Relaxed surfaces of Ba2Ni17 (R-3m)

Miller indices refer to the conventional cell with roughly a = 8.6 Å, c = 12.3 Å. A slab's termination, or an adsorbate's site, needn't be the most stable one. Unless it was free, the lattice is the bulk crystal's, which may come from another functional.

A (10-11) slab (8 Ba and 68 Ni atoms, net moment 42.3 μB), relaxed in r2SCAN:
76
Lattice="6.3624 0 0 1.3547 12.6525 0 0 0 28.3938" pbc="T T F"
Ni 0.955 6.578 8.16
Ba 4.925 4.484 8.293
Ba 5.756 10.84 8.386
Ni 4.724 1.356 9.1
Ni 1.797 4.572 9.059
Ni 5.422 7.648 9.067
Ni 2.552 10.874 9.107
Ni 2.969 6.816 9.339
Ni 1.416 8.551 9.341
Ni 2.208 0.446 9.373
Ni 0.669 2.153 9.37
Ni 2.957 2.677 10.055
Ni 3.69 9.011 10.094
Ni 7.639 12.579 10.414
Ni 6.943 6.242 10.452
Ni 1.015 3.754 11.049
Ni 3.014 5.138 11.028
Ni 6.121 8.778 11.038
Ni 3.838 0.616 11.053
Ni 5.409 2.465 11.054
Ni 4.539 6.937 11.068
Ni 1.707 10.095 11.075
Ni 3.708 11.454 11.063
Ni 1.39 1.26 11.68
Ni 2.086 7.581 11.678
Ni 5.428 4.878 11.881
Ni 6.118 11.214 11.871
Ni 5.463 0.787 12.763
Ni 1.368 5.348 12.763
Ni 6.158 7.119 12.774
Ni 2.048 11.691 12.772
Ni 6.572 2.938 13.158
Ni 3.621 6.217 13.153
Ni 7.259 9.263 13.161
Ni 4.299 12.562 13.163
Ba 3.347 3.014 13.273
Ba 4.037 9.338 13.28
Ni 1.008 0.917 14.197
Ni 1.702 7.235 14.197
Ba 5.725 5.138 15.121
Ba 6.39 11.467 15.114
Ni 5.451 1.935 15.24
Ni 2.5 5.215 15.236
Ni 6.128 8.243 15.231
Ni 3.168 11.542 15.233
Ni 2.914 1.034 15.62
Ni 1.341 2.804 15.631
Ni 3.609 7.365 15.631
Ni 2.017 9.114 15.622
Ni 3.644 3.275 16.512
Ni 4.308 9.591 16.522
Ni 0.624 0.572 16.715
Ni 1.32 6.893 16.714
Ni 4.533 1.215 17.326
Ni 1.695 4.398 17.344
Ni 3.663 5.687 17.339
Ni 5.234 7.536 17.341
Ni 6.719 9.351 17.331
Ni 2.357 10.71 17.319
Ni 6.058 3.014 17.366
Ni 4.306 12.027 17.356
Ni 2.129 1.911 17.941
Ni 2.788 8.226 17.98
Ni 6.115 5.476 18.339
Ni 6.737 11.794 18.299
Ni 2.041 5.999 19.023
Ni 6.864 7.707 19.021
Ni 6.103 1.336 19.055
Ni 2.649 12.254 19.053
Ni 3.65 0.504 19.327
Ni 0.913 3.58 19.334
Ni 4.348 6.796 19.293
Ni 1.513 9.931 19.286
Ba 4.671 9.965 20.008
Ba 4.147 3.669 20.101
Ni 1.755 1.575 20.234

A (10-11) slab (4 Ba and 34 Ni atoms, net moment 21.1 μB), relaxed in r2SCAN with the first 13 atoms held:
38
Lattice="6.3624 0 0 -0.6774 6.3262 0 0 0 27.4399" pbc="T T F"
Ni 0.904 0.778 11.846
Ni 5.008 5.345 11.846
Ni -0.224 2.935 12.207
Ni 2.743 6.237 12.207
Ba 2.996 3.026 12.289
Ni 5.346 0.913 13.243
Ba 0.657 5.127 14.197
Ni 0.91 1.916 14.279
Ni 3.877 5.217 14.279
Ni 3.426 1.048 14.64
Ni 5.008 2.808 14.64
Ni 2.743 3.253 15.493
Ni 5.749 0.551 15.787
Ba 1.284 4.563 7.472
Ni 1.624 1.379 8.146
Ni 4.487 4.564 8.146
Ni 4.141 0.454 8.419
Ni 5.675 2.161 8.419
Ni 3.386 2.674 9.115
Ni -0.602 6.259 9.476
Ni 2.51 0.613 10.099
Ni 0.92 2.438 10.116
Ni 5.343 3.766 10.099
Ni 3.359 5.152 10.116
Ni 4.967 1.254 10.739
Ni 0.921 4.89 10.934
Ni 1.83 1.219 16.369
Ni 0.294 2.996 16.402
Ni 4.668 4.377 16.369
Ni 2.738 5.715 16.402
Ni 4.234 1.913 16.971
Ni 0.286 5.461 17.36
Ni 0.259 1.336 18.105
Ni 4.384 5.926 18.105
Ni 2.703 0.519 18.368
Ni 5.457 3.583 18.368
Ba 2.226 3.717 19.161
Ni 4.601 1.583 19.27

A (11-23) slab (8 Ba and 68 Ni atoms, net moment 43.8 μB), relaxed in r2SCAN with the first 27 atoms held:
76
Lattice="6.3624 0 0 -0.6774 13.5906 0 0 0 27.8546" pbc="T T F"
Ni 1.588 3.386 12.315
Ba 1.335 10.087 12.328
Ni 4.555 10.13 12.443
Ni 0.453 1.083 12.481
Ni 2.504 5.606 12.462
Ni 5.346 12.402 12.462
Ba 3.673 1.125 12.595
Ni 3.42 7.826 12.609
Ni 5.685 3.385 13.277
Ni 4.944 5.916 13.306
Ni 0.904 7.166 13.277
Ni 3.426 11.874 13.762
Ni 0.91 12.81 13.844
Ni 5.346 8.409 13.927
Ni 3.42 4.009 14.01
Ni 0.904 4.945 14.092
Ni 5.749 10.902 14.548
Ni 3.426 9.653 14.578
Ni 5.008 13.433 14.578
Ni 0.91 8.993 15.246
Ba 1.335 2.103 15.259
Ni 4.555 2.145 15.374
Ni 5.346 4.417 15.393
Ni -0.224 6.689 15.412
Ni 1.826 11.212 15.393
Ba 2.996 6.731 15.526
Ni 2.743 13.432 15.54
Ni 4.621 0.848 7.964
Ni 2.288 1.565 8.189
Ni -0.03 2.093 8.795
Ni 4.3 12.328 8.836
Ba 2.047 4.693 8.922
Ni 0.199 13.336 8.853
Ba 3.685 9.013 9.107
Ni 1.561 11.385 9.534
Ni 5.234 4.497 9.617
Ni 2.534 13.585 9.624
Ni 4.049 2.339 9.699
Ni -0.277 6.753 9.652
Ni 0.383 9.095 9.814
Ni 5.706 11.272 10.311
Ni 1.642 1.69 10.42
Ni 5.657 0.333 10.451
Ni 4.102 6.284 10.872
Ni 6.025 2.829 11.004
Ni 1.622 7.232 10.968
Ni 3.459 11.897 11.029
Ni 0.883 12.974 11.208
Ni 4.032 4.031 11.623
Ni 0.103 5.28 11.618
Ni 5.657 7.88 11.629
Ni 5.049 8.926 16.229
Ni 4.239 11.541 16.245
Ni 0.306 12.802 16.235
Ni 3.444 3.847 16.647
Ni 0.865 4.922 16.802
Ni 5.343 0.409 16.862
Ni 2.718 9.587 16.89
Ni 0.23 10.538 16.981
Ni 3.355 1.549 17.443
Ni 5.7 2.933 17.391
Ni 5.007 5.585 17.457
Ni 0.943 0.914 18.19
Ni 1.767 3.24 18.208
Ni 3.986 7.72 18.17
Ni 4.611 10.077 18.206
Ni 5.47 12.311 18.231
Ni 2.708 5.416 18.324
Ba 0.736 7.856 18.796
Ba 2.299 12.154 18.922
Ni 4.139 3.533 19.041
Ni 0.037 4.581 19.046
Ni 5.027 1.208 19.057
Ni 2.701 1.722 19.685
Ni 4.508 5.899 19.668
Ni 0.367 2.454 19.902
